Relaxed point defects in Ba2SbH (P4/nmm)

Each is one defect in a periodic cell, named by the atoms that it adds and removes. Nearby atoms may have rearranged, and its site needn't be the most stable one. Unless it was free, the lattice is the bulk crystal's, which may come from another functional.

One Sb vacancy (Ba24H12Sb11, charge +3), relaxed in r2SCAN+rVV10:
47
Lattice="-5.1133 10.2266 0 -5.1133 -5.1133 -9.6908 -5.1133 -5.1133 9.6908" pbc="T T T"
H -8.918 1.278 -8.835
Sb -6.374 -6.371 -7.046
Sb -6.369 -1.302 -7.038
Ba -3.837 -3.838 -6.318
Ba -8.96 1.34 -6.213
Ba -6.618 -6.57 -3.525
Ba -11.507 -1.299 -3.48
Ba -6.657 -1.049 -3.503
Ba -6.124 3.604 -3.501
Sb -8.854 -3.811 -2.633
Sb -3.815 1.114 -2.637
Sb -8.969 1.437 -2.636
H -6.318 -6.307 -0.891
H -6.334 -1.337 -0.876
H -6.45 3.886 -0.876
H -6.464 8.856 -0.892
H -11.501 -1.279 -0.832
Ba -8.956 -6.398 -0.001
Ba -11.505 -3.836 0.024
Ba -14.05 -1.279 -0.002
Ba -11.512 1.282 -0.004
Ba -1.27 1.268 -0.006
Ba -6.519 -3.828 0.086
Ba -8.966 -1.269 0.054
Ba -3.832 -1.171 0.108
Ba -6.392 1.275 0.055
Ba -8.948 3.723 0.112
Ba -3.813 3.82 0.052
Ba -6.26 6.379 0.082
H -8.946 6.389 0.352
H -14.06 1.276 0.821
H -8.974 -3.839 0.857
H -8.953 1.256 0.861
H -3.827 1.296 0.86
Sb -11.52 3.805 2.642
Sb -11.533 -1.261 2.656
Sb -6.391 -1.293 2.657
Sb -6.392 3.841 2.655
Ba -8.945 6.388 3.382
Ba -8.939 -3.906 3.477
Ba -8.954 1.24 3.5
Ba -3.828 1.311 3.501
Ba -6.384 -1.264 6.212
Ba -11.276 4.006 6.16
Sb -8.945 6.387 7.015
Sb -9.036 1.252 7.056
H -6.394 -1.285 8.858

H in place of one Sb atom (Ba24H13Sb11, charge +2), relaxed in r2SCAN+rVV10:
48
Lattice="-5.1133 10.2266 0 -5.1133 -5.1133 -9.6908 -5.1133 -5.1133 9.6908" pbc="T T T"
Sb -6.379 -6.369 -7.055
Sb -6.377 -1.299 -7.051
Ba -3.831 -3.832 -6.316
Ba -8.975 1.317 -6.278
Ba -6.575 -6.538 -3.52
Ba -11.5 -1.301 -3.502
Ba -6.603 -1.089 -3.516
Ba -6.174 3.638 -3.525
Sb -8.877 -3.817 -2.681
Sb -3.819 1.155 -2.686
Sb -8.966 1.395 -2.695
H -3.853 -3.825 -1.554
H -6.357 -6.354 -0.895
H -11.497 -1.283 -0.854
H -6.374 -1.3 -0.889
H -6.415 3.854 -0.897
H -6.425 8.906 -0.893
Ba -8.94 -6.384 -0.014
Ba -11.506 -3.837 0.005
Ba -6.376 -3.83 -0.002
Ba -14.062 -1.293 -0.017
Ba -8.942 -1.28 0.017
Ba -3.844 -1.309 0.015
Ba -11.497 1.291 -0.021
Ba -6.391 1.277 0.012
Ba -1.291 1.27 -0.022
Ba -3.837 3.825 0.021
Ba -8.944 3.86 0.017
Ba -6.412 6.382 0.001
H -8.931 -3.833 0.795
H -14.062 1.275 0.815
H -8.948 1.302 0.795
H -3.834 1.251 0.799
H -8.949 6.389 0.844
H -3.858 6.385 0.792
Sb -11.532 -1.267 2.634
Sb -6.386 -1.288 2.619
Sb -11.519 3.803 2.626
Sb -6.392 3.841 2.619
Ba -8.92 -3.883 3.419
Ba -8.945 1.273 3.435
Ba -3.839 1.291 3.435
Ba -8.947 6.384 3.432
Ba -6.397 -1.267 6.185
Ba -11.318 3.978 6.162
Sb -9.025 1.262 7.01
Sb -8.944 6.386 7.012
H -6.398 -1.278 8.838

One interstitial H atom (Ba24H13Sb12, charge -1), loosely relaxed in r2SCAN+rVV10:
49
Lattice="-5.1133 10.2266 0 -5.1133 -5.1133 -9.6908 -5.1133 -5.1133 9.6908" pbc="T T T"
Sb -6.371 -1.313 -7.069
Sb -11.482 3.838 -7.082
Ba -8.923 1.269 -6.251
Ba -8.728 6.39 -6.218
Ba -6.388 4.045 -3.565
Ba -6.395 -6.37 -3.531
Ba -11.501 -1.304 -3.533
Ba -6.38 -1.268 -3.508
Sb -8.946 -3.834 -2.697
Sb -8.936 1.295 -2.697
Sb -3.832 1.276 -2.702
Sb -3.94 -3.826 -2.616
H -6.4 -6.393 -0.886
H -11.494 -1.279 -0.887
H -6.401 -1.241 -0.856
H -6.393 3.856 -0.884
H -6.39 8.921 -0.884
Ba -11.503 1.278 -0.084
Ba -8.939 -6.398 -0.014
Ba -11.486 -3.859 -0.038
Ba -6.406 -3.81 -0.035
Ba -14.05 -1.29 -0.028
Ba -8.952 -1.273 -0.013
Ba -3.841 -1.267 -0.031
Ba -1.256 1.247 -0.036
Ba -6.408 1.306 -0.027
Ba -8.956 3.847 -0.015
Ba -3.833 3.82 -0.031
Ba -6.391 6.387 0.026
H -8.946 -3.836 0.777
H -3.831 -3.818 0.809
H -14.036 1.274 0.803
H -8.97 1.282 0.804
H -3.83 1.278 0.786
H -3.834 6.375 0.806
Sb -6.394 -6.294 2.532
Sb -11.507 -1.385 2.535
Sb -6.417 -1.245 2.618
Sb -6.402 3.83 2.606
Ba -8.943 -3.832 3.432
Ba -3.862 -3.825 3.448
Ba -3.839 1.277 3.422
Ba -9.162 1.279 3.48
H -11.505 1.276 4.809
Ba -11.507 3.623 6.121
Ba -6.395 -1.297 6.18
Sb -8.953 6.368 7
Sb -8.84 1.281 7.071
H -6.382 -1.32 8.837
